Relaxed structures: R-3m Sb2Te2Se(0001) on P63/mmc WSe2(0001)

4 cells of Sb2Te2Se(0001) on 7 of WSe2(0001), with [11-20] along [5-4-10]; the film is strained by +3.9% and +3.9% in the plane and −4.6% along its normal. The learned potential PET-MAD placed the film on the substrate, for up to three pairs of terminations. DFT then relaxed up to 6 Å on each side of the interface, with the rest of the substrate held and the rest of the film rigid, and the same atoms of each slab alone.

The interface (24 Sb, 68 Se, 24 Te and 28 W atoms), relaxed in r2SCAN+rVV10:
144
Lattice="-1.6497 8.5719 0 -6.5986 -5.7146 0 0 0 67.2" pbc="T T F"
Se -6.592 -1.912 7.208
Se -3.293 -1.912 7.208
Se -4.942 0.946 7.208
Se -1.643 0.946 7.208
Se -6.592 3.803 7.208
Se -3.293 3.803 7.208
Se -1.643 6.66 7.208
W -6.595 -3.817 8.871
W -4.945 -0.959 8.871
W -1.646 -0.959 8.871
W -6.595 1.898 8.871
W -3.296 1.898 8.871
W -4.945 4.755 8.871
W -1.646 4.755 8.871
Se -6.595 -1.912 10.532
Se -3.296 -1.912 10.532
Se -4.945 0.945 10.532
Se -1.646 0.945 10.532
Se -6.595 3.803 10.532
Se -3.296 3.803 10.532
Se -1.646 6.66 10.532
Se -6.599 -3.81 13.848
Se -4.949 -0.952 13.848
Se -1.65 -0.952 13.848
Se -6.599 1.905 13.848
Se -3.299 1.905 13.848
Se -4.949 4.762 13.848
Se -1.65 4.762 13.848
W -6.599 -1.905 15.514
W -3.299 -1.905 15.514
W -4.949 0.952 15.514
W -1.65 0.952 15.514
W -6.599 3.81 15.514
W -3.299 3.81 15.514
W -1.65 6.667 15.514
Se -6.599 -3.81 17.18
Se -4.949 -0.952 17.18
Se -1.65 -0.952 17.18
Se -6.599 1.905 17.18
Se -3.299 1.905 17.18
Se -4.949 4.762 17.18
Se -1.65 4.762 17.18
Se -6.599 -1.905 20.39
Se -3.299 -1.905 20.39
Se -4.949 0.952 20.39
Se -1.65 0.952 20.39
Se -6.599 3.81 20.39
Se -3.299 3.81 20.39
Se -1.65 6.667 20.39
W -6.599 -3.81 22.056
W -4.949 -0.952 22.056
W -1.65 -0.952 22.056
W -6.599 1.905 22.056
W -3.299 1.905 22.056
W -4.949 4.762 22.056
W -1.65 4.762 22.056
Se -6.599 -1.905 23.722
Se -3.299 -1.905 23.722
Se -4.949 0.952 23.722
Se -1.65 0.952 23.722
Se -6.599 3.81 23.722
Se -3.299 3.81 23.722
Se -1.65 6.667 23.722
Se -6.608 -3.827 27.002
Se -4.959 -0.962 27.002
Se -1.654 -0.964 27.01
Se -6.608 1.887 27.009
Se -3.308 1.892 27.011
Se -4.954 4.751 27.004
Se -1.664 4.751 27.008
W -6.611 -1.921 28.664
W -3.308 -1.914 28.668
W -4.958 0.939 28.675
W -1.659 0.938 28.676
W -6.603 3.794 28.667
W -3.309 3.795 28.677
W -1.659 6.652 28.681
Se -6.597 -3.825 30.325
Se -4.968 -0.97 30.325
Se -1.661 -0.964 30.346
Se -6.605 1.894 30.345
Se -3.308 1.89 30.349
Se -1.657 4.742 30.343
Se -4.959 4.76 30.331
Te -4.082 -0.679 33.881
Te -0.85 2.174 33.883
Te -4.931 3.564 33.874
Te -1.637 6.462 33.858
Sb -6.589 -1.143 35.543
Sb -3.282 1.71 35.544
Sb -7.405 3.125 35.538
Sb -4.096 6.004 35.541
Se -4.935 -3.061 37.245
Se -1.627 -0.238 37.248
Se -5.794 1.22 37.248
Se -2.438 4.09 37.249
Sb -4.108 -0.673 38.965
Sb -0.809 2.184 38.965
Sb -4.933 3.613 38.965
Sb -1.634 6.47 38.965
Te -6.581 -1.148 40.624
Te -3.282 1.709 40.624
Te -7.406 3.138 40.624
Te -4.106 5.995 40.624
Te -4.924 -3.05 43.582
Te -1.625 -0.193 43.582
Te -5.749 1.236 43.582
Te -2.45 4.093 43.582
Sb -4.101 -0.671 45.242
Sb -0.802 2.186 45.242
Sb -4.926 3.615 45.242
Sb -1.627 6.472 45.242
Se -6.576 -1.146 46.94
Se -3.277 1.711 46.94
Se -7.401 3.14 46.94
Se -4.102 5.997 46.94
Sb -4.933 -3.054 48.638
Sb -1.634 -0.197 48.638
Sb -5.758 1.232 48.638
Sb -2.459 4.089 48.638
Te -4.106 -0.672 50.297
Te -0.807 2.185 50.297
Te -4.931 3.614 50.297
Te -1.632 6.471 50.297
Te -6.574 -1.146 53.255
Te -3.275 1.712 53.255
Te -7.399 3.14 53.255
Te -4.099 5.998 53.255
Sb -4.926 -3.052 54.916
Sb -1.627 -0.195 54.916
Sb -5.751 1.234 54.916
Sb -2.452 4.091 54.916
Se -4.096 -0.668 56.627
Se -0.797 2.19 56.627
Se -4.921 3.618 56.627
Se -1.622 6.476 56.627
Sb -6.584 -1.151 58.348
Sb -3.284 1.707 58.348
Sb -7.409 3.135 58.348
Sb -4.109 5.993 58.348
Te -4.929 -3.055 59.995
Te -1.63 -0.198 59.995
Te -5.754 1.231 59.995
Te -2.455 4.088 59.995

The strained slab of R-3m Sb2Te2Se(0001) alone (24 Sb, 12 Se and 24 Te atoms), relaxed in r2SCAN+rVV10:
60
Lattice="-1.6497 8.5719 0 -6.5986 -5.7146 0 0 0 40.32" pbc="T T F"
Te -4.117 -0.701 7.096
Te -0.818 2.156 7.095
Te -4.942 3.585 7.096
Te -1.643 6.442 7.096
Sb -6.584 -1.155 8.758
Sb -3.285 1.702 8.758
Sb -7.409 3.131 8.758
Sb -4.11 5.988 8.758
Se -4.943 -3.082 10.469
Se -1.643 -0.225 10.468
Se -5.768 1.204 10.468
Se -2.468 4.061 10.468
Sb -4.118 -0.69 12.187
Sb -0.819 2.167 12.187
Sb -4.943 3.596 12.187
Sb -1.644 6.453 12.187
Te -6.591 -1.165 13.846
Te -3.291 1.692 13.846
Te -7.416 3.121 13.846
Te -4.116 5.978 13.846
Te -4.934 -3.067 16.805
Te -1.635 -0.21 16.805
Te -5.759 1.219 16.805
Te -2.46 4.076 16.805
Sb -4.111 -0.688 18.464
Sb -0.812 2.17 18.464
Sb -4.936 3.598 18.464
Sb -1.637 6.455 18.464
Se -6.586 -1.163 20.162
Se -3.287 1.694 20.162
Se -7.411 3.123 20.162
Se -4.112 5.98 20.162
Sb -4.943 -3.071 21.86
Sb -1.644 -0.214 21.86
Sb -5.768 1.215 21.86
Sb -2.469 4.072 21.86
Te -4.116 -0.689 23.519
Te -0.817 2.168 23.519
Te -4.941 3.597 23.519
Te -1.642 6.454 23.519
Te -6.584 -1.162 26.478
Te -3.284 1.695 26.478
Te -7.409 3.124 26.478
Te -4.109 5.981 26.478
Sb -4.936 -3.069 28.138
Sb -1.637 -0.212 28.138
Sb -5.761 1.217 28.138
Sb -2.461 4.074 28.138
Se -4.106 -0.684 29.849
Se -0.807 2.173 29.849
Se -4.931 3.602 29.849
Se -1.631 6.459 29.849
Sb -6.594 -1.167 31.57
Sb -3.294 1.69 31.57
Sb -7.418 3.119 31.57
Sb -4.119 5.976 31.57
Te -4.939 -3.072 33.217
Te -1.64 -0.215 33.217
Te -5.764 1.214 33.217
Te -2.465 4.071 33.217
